Relaxed structures from a DFT study of Nb on W's site at the 1/2⟨111⟩ edge dislocation in W (Im-3m)

They can include metastable forms and reference structures, such as a clean host or a free molecule. Learned potentials proposed many of the starting structures, and made any amorphous part.

The defect in the dipole's cell (NbW608), relaxed in PBEsol with the first 430 atoms held:
609
Lattice="39.8148 0 0 0.4843 31.2347 -2.5757 0 0 7.7272" pbc="T T T"
W 19.298 15.622 -1.289
W 0.711 15.689 -1.291
W 3.355 15.82 -1.294
W 16.659 15.759 -1.286
W 6.01 15.929 -1.294
W 14.012 15.882 -1.284
W 8.679 15.984 -1.291
W 11.351 15.967 -1.287
W 0.592 20.234 -1.29
W 3.272 20.339 -1.292
W 16.762 20.297 -1.286
W 5.967 20.417 -1.292
W 11.377 20.444 -1.288
W 14.076 20.389 -1.286
W 8.672 20.455 -1.29
W 3.152 24.807 -1.289
W 16.925 24.777 -1.291
W 5.909 24.88 -1.291
W 8.663 24.918 -1.29
W 11.415 24.911 -1.289
W 14.168 24.861 -1.289
W 40.011 29.091 -1.287
W 3.028 29.21 -1.289
W 17.08 29.177 -1.29
W 5.849 29.31 -1.29
W 14.257 29.289 -1.29
W 8.653 29.368 -1.291
W 11.45 29.361 -1.29
W 5.374 9.097 -0.057
W 7.901 9.272 -0.063
W 0.574 0.068 -0.001
W 17.627 0.074 -0.002
W 3.426 0.197 -0.001
W 14.772 0.211 -0.003
W 6.273 0.311 -0.003
W 11.928 0.324 0
W 9.102 0.365 -0.002
W 26.237 4.12 -0.001
W 29.012 4.095 0
W 31.789 4.123 0.001
W 23.455 4.192 0
W 34.573 4.195 0
W 20.657 4.295 0.002
W 37.372 4.295 -0.003
W 0.37 4.408 -0.006
W 17.84 4.415 0.005
W 3.21 4.536 -0.01
W 14.991 4.553 0.006
W 6.105 4.687 -0.01
W 12.079 4.715 -0.001
W 9.093 4.819 0
W 23.569 8.638 -0.002
W 26.292 8.576 -0.002
W 29.019 8.553 -0.001
W 31.748 8.574 0.001
W 34.474 8.634 0.002
W 20.855 8.729 0.001
W 37.193 8.722 -0.002
W 18.154 8.838 0.008
W 39.901 8.827 -0.008
W 2.76 8.949 -0.023
W 15.489 8.968 0.026
W 10.375 9.293 0.041
W 29.024 13.022 -0.001
W 31.713 13.048 0.002
W 23.664 13.137 -0.005
W 26.338 13.055 -0.004
W 34.39 13.124 0.003
W 37.052 13.234 0.002
W 21.007 13.252 -0.003
W 18.364 13.384 -0.001
W 39.701 13.363 0
W 2.523 13.502 -0.004
W 15.731 13.528 0.002
W 5.157 13.643 -0.005
W 7.801 13.742 -0.004
W 13.098 13.666 0.002
W 10.452 13.753 0
W 18.472 17.949 0.001
W 39.592 17.923 -0.003
W 2.43 18.047 -0.005
W 5.097 18.148 -0.005
W 15.82 18.071 0.002
W 7.779 18.21 -0.003
W 10.468 18.217 0
W 13.151 18.166 0.002
W 18.644 22.481 -0.005
W 2.308 22.552 -0.002
W 5.031 22.632 -0.004
W 15.933 22.578 -0.001
W 7.758 22.681 -0.003
W 10.486 22.687 -0.001
W 13.212 22.651 0
W 18.875 26.91 -0.005
W 2.158 26.983 0
W 16.072 27.02 -0.002
W 4.952 27.076 -0.002
W 7.733 27.134 -0.003
W 10.508 27.145 -0.002
W 13.285 27.104 -0.001
W 38.972 31.217 -0.001
W 12.895 9.13 0.063
W 7.845 6.914 1.249
W 22.458 2.027 1.288
W 36.509 2.071 1.286
W 19.623 2.152 1.289
W 39.346 2.193 1.285
W 2.385 2.325 1.284
W 16.77 2.29 1.288
W 13.895 2.44 1.286
W 5.261 2.468 1.286
W 8.141 2.579 1.282
W 11.014 2.568 1.288
W 28.098 6.325 1.287
W 30.85 6.332 1.288
W 22.591 6.436 1.289
W 25.346 6.362 1.287
W 33.605 6.383 1.288
W 19.829 6.534 1.292
W 36.365 6.465 1.286
W 17.058 6.646 1.3
W 39.13 6.564 1.281
W 2.091 6.674 1.271
W 4.908 6.789 1.259
W 14.248 6.765 1.31
W 11.331 6.902 1.325
W 25.418 10.831 1.284
W 28.12 10.79 1.286
W 30.826 10.796 1.288
W 33.528 10.847 1.29
W 22.728 10.913 1.284
W 36.219 10.936 1.29
W 20.054 11.022 1.287
W 38.894 11.047 1.287
W 17.401 11.149 1.293
W 1.731 11.175 1.279
W 4.355 11.326 1.27
W 14.775 11.3 1.302
W 6.958 11.479 1.267
W 9.565 11.543 1.288
W 12.173 11.461 1.306
W 22.818 15.442 1.283
W 36.124 15.464 1.291
W 20.178 15.576 1.285
W 38.766 15.598 1.287
W 1.592 15.734 1.284
W 17.539 15.714 1.289
W 14.896 15.844 1.292
W 4.239 15.86 1.281
W 12.24 15.945 1.29
W 6.899 15.955 1.283
W 9.57 15.986 1.287
W 1.483 20.271 1.284
W 17.653 20.261 1.288
W 4.169 20.369 1.283
W 6.868 20.435 1.285
W 12.278 20.431 1.289
W 14.973 20.361 1.29
W 9.574 20.457 1.287
W 1.309 24.746 1.289
W 17.845 24.745 1.283
W 4.072 24.835 1.286
W 15.086 24.836 1.286
W 6.828 24.898 1.285
W 9.58 24.921 1.286
W 12.332 24.899 1.287
W 1.141 29.131 1.288
W 18.025 29.135 1.285
W 3.97 29.246 1.286
W 6.786 29.336 1.285
W 12.383 29.343 1.285
W 15.196 29.255 1.286
W 9.586 29.374 1.285
W 3.644 8.994 2.544
W 6.228 9.16 2.504
W 8.746 9.3 2.54
W 18.579 0.028 2.575
W 1.525 0.112 2.575
W 4.377 0.238 2.574
W 15.724 0.166 2.573
W 7.218 0.338 2.571
W 12.874 0.291 2.574
W 10.042 0.362 2.574
W 27.163 4.106 2.575
W 29.937 4.099 2.576
W 32.716 4.143 2.576
W 24.384 4.164 2.575
W 35.505 4.226 2.575
W 21.591 4.258 2.577
W 38.308 4.331 2.572
W 1.313 4.449 2.568
W 18.781 4.373 2.579
W 15.946 4.505 2.583
W 4.167 4.583 2.566
W 7.089 4.737 2.574
W 13.058 4.661 2.581
W 10.076 4.81 2.566
W 24.476 8.614 2.573
W 27.2 8.563 2.574
W 29.928 8.555 2.576
W 32.656 8.59 2.577
W 21.758 8.696 2.575
W 35.381 8.661 2.577
W 19.052 8.8 2.581
W 38.098 8.755 2.572
W 0.982 8.865 2.564
W 16.375 8.921 2.593
W 13.754 9.07 2.625
W 11.222 9.255 2.642
W 27.232 13.038 2.573
W 29.921 13.024 2.576
W 24.554 13.105 2.571
W 32.607 13.068 2.578
W 21.891 13.211 2.572
W 35.28 13.158 2.579
W 19.244 13.339 2.574
W 37.936 13.276 2.577
W 0.766 13.408 2.574
W 16.608 13.479 2.577
W 3.401 13.55 2.571
W 13.976 13.623 2.578
W 6.037 13.683 2.571
W 11.336 13.732 2.577
W 8.685 13.758 2.573
W 19.353 17.905 2.576
W 0.66 17.966 2.572
W 16.705 18.033 2.577
W 3.317 18.084 2.57
W 14.043 18.138 2.578
W 5.99 18.174 2.571
W 8.675 18.219 2.573
W 11.364 18.205 2.576
W 16.838 22.548 2.574
W 3.215 22.581 2.572
W 14.12 22.63 2.576
W 5.939 22.653 2.572
W 8.667 22.688 2.573
W 11.395 22.68 2.575
W 3.09 27.016 2.574
W 17.005 26.986 2.572
W 5.88 27.1 2.573
W 8.658 27.144 2.573
W 11.433 27.137 2.574
W 14.212 27.08 2.574
W 20.015 31.216 2.575
W 3.022 6.712 3.841
W 5.87 6.835 3.829
W 5.223 11.382 3.842
W 7.826 11.514 3.846
W 20.57 2.109 3.864
W 37.454 2.111 3.861
W 0.48 2.236 3.86
W 17.724 2.243 3.864
W 3.342 2.372 3.86
W 14.856 2.39 3.862
W 6.223 2.512 3.862
W 11.973 2.532 3.86
W 9.099 2.584 3.859
W 26.263 6.345 3.862
W 29.015 6.322 3.863
W 31.768 6.345 3.864
W 23.51 6.408 3.863
W 34.524 6.407 3.863
W 20.75 6.499 3.866
W 37.286 6.497 3.86
W 0.238 6.599 3.854
W 17.984 6.607 3.872
W 15.193 6.724 3.884
W 8.96 6.919 3.85
W 12.319 6.864 3.899
W 26.318 10.813 3.861
W 29.022 10.786 3.862
W 31.728 10.808 3.864
W 23.624 10.882 3.859
W 34.427 10.874 3.866
W 20.943 10.983 3.861
W 37.113 10.971 3.865
W 18.283 11.105 3.866
W 39.78 11.088 3.86
W 2.609 11.222 3.852
W 15.648 11.246 3.874
W 13.041 11.413 3.883
W 10.437 11.53 3.874
W 21.058 15.53 3.86
W 37.005 15.508 3.865
W 39.646 15.643 3.862
W 18.419 15.668 3.863
W 2.473 15.778 3.858
W 15.778 15.802 3.867
W 5.124 15.897 3.857
W 13.127 15.916 3.867
W 7.788 15.974 3.86
W 10.46 15.981 3.864
W 18.542 20.222 3.863
W 2.377 20.306 3.859
W 15.868 20.331 3.865
W 5.068 20.395 3.859
W 7.77 20.447 3.861
W 13.178 20.412 3.865
W 10.476 20.453 3.863
W 2.231 24.778 3.863
W 16.005 24.808 3.861
W 4.99 24.859 3.861
W 7.746 24.911 3.861
W 10.498 24.919 3.862
W 13.25 24.882 3.862
W 18.971 29.092 3.86
W 2.086 29.171 3.863
W 16.137 29.217 3.861
W 4.91 29.28 3.861
W 13.319 29.319 3.861
W 7.72 29.356 3.861
W 10.518 29.371 3.861
W 16.676 0.12 5.149
W 5.325 0.277 5.149
W 13.822 0.253 5.149
W 8.161 0.356 5.148
W 36.438 4.259 5.149
W 39.246 4.369 5.146
W 2.259 4.491 5.142
W 5.133 4.634 5.141
W 11.078 4.768 5.137
W 25.384 8.593 5.149
W 39.001 8.79 5.146
W 1.873 8.905 5.135
W 4.513 9.043 5.108
W 7.064 9.223 5.073
W 28.128 13.027 5.149
W 25.445 13.078 5.147
W 22.777 13.173 5.147
W 20.125 13.295 5.148
W 1.645 13.455 5.149
W 4.278 13.598 5.146
W 6.918 13.717 5.147
W 38.711 17.879 5.149
W 1.544 18.008 5.147
W 4.206 18.118 5.146
W 6.884 18.195 5.147
W 17.742 22.515 5.148
W 4.122 22.608 5.147
W 6.848 22.669 5.148
W 17.939 26.949 5.147
W 6.806 27.119 5.148
W 9.583 27.148 5.149
W 15.141 27.052 5.149
W 39.438 0.025 5.15
W 2.475 0.155 5.151
W 10.984 0.347 5.151
W 25.311 4.14 5.151
W 28.088 4.098 5.151
W 30.863 4.108 5.152
W 22.524 4.224 5.152
W 33.644 4.167 5.151
W 19.72 4.334 5.154
W 16.896 4.459 5.158
W 14.028 4.606 5.156
W 8.095 4.783 5.159
W 28.11 8.556 5.15
W 30.838 8.562 5.152
W 33.565 8.611 5.153
W 22.663 8.666 5.15
W 36.287 8.69 5.151
W 19.952 8.763 5.154
W 17.263 8.878 5.163
W 14.616 9.017 5.187
W 12.057 9.2 5.225
W 9.556 9.3 5.156
W 30.817 13.033 5.152
W 33.499 13.094 5.154
W 36.167 13.195 5.154
W 38.819 13.319 5.152
W 17.486 13.431 5.151
W 14.854 13.577 5.154
W 12.218 13.703 5.154
W 9.568 13.762 5.15
W 20.233 17.86 5.15
W 17.589 17.992 5.153
W 14.932 18.106 5.154
W 9.572 18.221 5.15
W 12.259 18.189 5.153
W 1.403 22.52 5.151
W 15.027 22.606 5.151
W 9.577 22.69 5.15
W 12.304 22.668 5.151
W 1.223 26.947 5.152
W 4.022 27.047 5.15
W 12.358 27.123 5.15
W 20.968 31.17 5.151
W 38.021 31.173 5.15
W 35.567 2.032 6.438
W 21.515 2.067 6.44
W 18.675 2.197 6.44
W 38.399 2.151 6.436
W 1.431 2.28 6.436
W 15.814 2.339 6.439
W 4.301 2.42 6.437
W 12.933 2.49 6.436
W 7.182 2.55 6.436
W 10.057 2.582 6.439
W 27.181 6.332 6.438
W 29.933 6.325 6.439
W 24.428 6.383 6.439
W 32.686 6.362 6.44
W 35.444 6.435 6.438
W 21.671 6.467 6.441
W 38.208 6.53 6.435
W 1.163 6.636 6.426
W 18.907 6.569 6.446
W 3.961 6.749 6.413
W 6.849 6.882 6.393
W 27.219 10.799 6.437
W 29.924 10.788 6.439
W 32.629 10.825 6.441
W 21.835 10.947 6.436
W 24.52 10.855 6.435
W 35.324 10.903 6.442
W 38.005 11.008 6.439
W 0.849 11.131 6.433
W 19.167 11.063 6.44
W 16.523 11.196 6.447
W 3.483 11.273 6.424
W 6.089 11.435 6.417
W 8.694 11.537 6.429
W 21.938 15.485 6.435
W 37.886 15.553 6.44
W 16.128 6.685 6.456
W 13.293 6.811 6.466
W 10.273 6.922 6.451
W 13.906 11.357 6.457
W 11.304 11.501 6.455
W 27.293 19.741 -1.308
W 29.908 19.695 -1.283
W 32.514 19.8 -1.269
W 24.695 19.894 -1.307
W 22.076 20.049 -1.298
W 35.119 19.966 -1.275
W 37.75 20.111 -1.284
W 19.431 20.181 -1.29
W 28.256 24.314 -1.337
W 25.284 24.441 -1.317
W 34.638 24.492 -1.266
W 22.461 24.559 -1.306
W 37.434 24.606 -1.277
W 0.389 24.713 -1.285
W 19.687 24.674 -1.297
W 28.53 28.662 -1.292
W 31.409 28.685 -1.283
W 25.653 28.763 -1.289
W 34.293 28.821 -1.286
W 22.774 28.91 -1.291
W 19.918 29.048 -1.291
W 37.164 28.962 -1.286
W 31.749 24.359 -1.246
W 26.561 22.062 -0.072
W 26.379 17.541 -0.005
W 29.029 17.477 -0.002
W 31.682 17.52 0.001
W 34.321 17.641 0.003
W 23.744 17.67 -0.005
W 21.112 17.814 -0.002
W 36.953 17.786 0.001
W 29.065 21.903 -0.029
W 23.989 22.231 -0.036
W 34.092 22.196 0.04
W 36.727 22.336 0.015
W 21.336 22.366 -0.013
W 39.412 22.452 0.004
W 27.493 26.485 0.004
W 30.495 26.469 -0.015
W 24.551 26.648 -0.01
W 33.462 26.606 0.009
W 21.694 26.787 -0.009
W 36.337 26.75 0.008
W 39.165 26.873 0.003
W 27.609 30.898 -0.002
W 30.434 30.884 0.002
W 24.769 30.996 0.001
W 33.268 30.963 0.001
W 21.917 31.126 0
W 36.119 31.087 -0.001
W 31.547 22.012 0.071
W 25.276 1.926 1.288
W 28.078 1.873 1.288
W 30.875 1.887 1.288
W 33.684 1.962 1.288
W 25.469 15.328 1.282
W 28.135 15.261 1.285
W 30.809 15.267 1.289
W 33.474 15.344 1.292
W 28.161 19.707 1.274
W 30.78 19.714 1.301
W 25.561 19.838 1.266
W 33.38 19.856 1.308
W 22.952 20.001 1.275
W 35.992 20.018 1.298
W 20.315 20.139 1.283
W 38.633 20.153 1.289
Nb 29.541 24.29 1.295
W 26.247 24.392 1.25
W 32.736 24.405 1.322
W 23.395 24.521 1.265
W 35.574 24.53 1.308
W 20.609 24.637 1.277
W 38.359 24.643 1.296
W 26.613 28.72 1.286
W 29.492 28.66 1.29
W 32.372 28.728 1.29
W 23.732 28.86 1.285
W 35.252 28.869 1.29
W 20.867 29.003 1.284
W 38.115 29.006 1.29
W 27.387 21.999 2.504
W 24.849 22.18 2.528
W 27.261 17.511 2.572
W 29.913 17.479 2.576
W 24.621 17.623 2.57
W 32.564 17.554 2.578
W 35.199 17.689 2.578
W 21.99 17.767 2.573
W 37.832 17.832 2.575
W 29.862 21.904 2.614
W 32.372 22.084 2.641
W 34.956 22.246 2.606
W 22.224 22.324 2.557
W 19.545 22.443 2.569
W 37.617 22.377 2.585
W 0.499 22.487 2.577
W 28.493 26.463 2.594
W 31.498 26.496 2.577
W 25.521 26.593 2.567
W 22.642 26.743 2.565
W 34.429 26.66 2.586
W 37.282 26.793 2.582
W 19.812 26.871 2.57
W 40.103 26.911 2.578
W 28.552 30.882 2.575
W 31.376 30.902 2.579
W 25.719 30.956 2.576
W 34.218 31.003 2.576
W 22.868 31.081 2.576
W 37.07 31.13 2.574
W 26.427 19.785 3.842
W 23.825 19.948 3.848
W 27.239 24.352 3.822
W 24.334 24.483 3.84
W 21.534 24.598 3.849
W 26.211 1.902 3.864
W 29.01 1.869 3.864
W 31.809 1.906 3.864
W 23.398 1.991 3.863
W 34.624 1.995 3.864
W 26.356 15.299 3.858
W 29.026 15.254 3.862
W 31.698 15.286 3.866
W 23.7 15.401 3.857
W 34.359 15.38 3.868
W 29.035 19.693 3.859
W 31.649 19.753 3.882
W 34.247 19.913 3.879
W 21.197 20.095 3.856
W 36.869 20.066 3.87
W 39.519 20.195 3.863
W 30.749 24.317 3.92
W 33.691 24.452 3.891
W 36.507 24.568 3.878
W 18.766 24.709 3.857
W 39.281 24.678 3.869
W 27.575 28.677 3.86
W 30.453 28.664 3.871
W 24.691 28.811 3.861
W 33.332 28.773 3.866
W 36.21 28.917 3.866
W 21.82 28.957 3.86
W 39.063 29.049 3.865
W 28.145 17.488 5.149
W 25.499 17.579 5.146
W 22.867 17.718 5.147
W 28.231 21.948 5.097
W 25.71 22.123 5.09
W 23.11 22.279 5.126
W 20.443 22.405 5.142
W 26.493 26.541 5.147
W 23.594 26.697 5.141
W 20.752 26.83 5.144
W 30.798 17.494 5.152
W 33.443 17.595 5.154
W 36.076 17.738 5.153
W 30.705 21.959 5.212
W 33.23 22.141 5.204
W 35.84 22.292 5.171
W 38.512 22.415 5.158
W 29.493 26.419 5.152
W 32.491 26.554 5.159
W 35.385 26.707 5.16
W 38.225 26.834 5.156
W 26.664 30.925 5.15
W 29.492 30.876 5.152
W 32.322 30.931 5.154
W 23.82 31.037 5.152
W 35.168 31.044 5.151
W 27.145 1.884 6.44
W 29.942 1.874 6.44
W 32.746 1.931 6.44
W 24.337 1.957 6.439
W 27.245 15.276 6.435
W 29.917 15.256 6.44
W 32.587 15.311 6.443
W 24.584 15.363 6.433
W 35.242 15.421 6.443
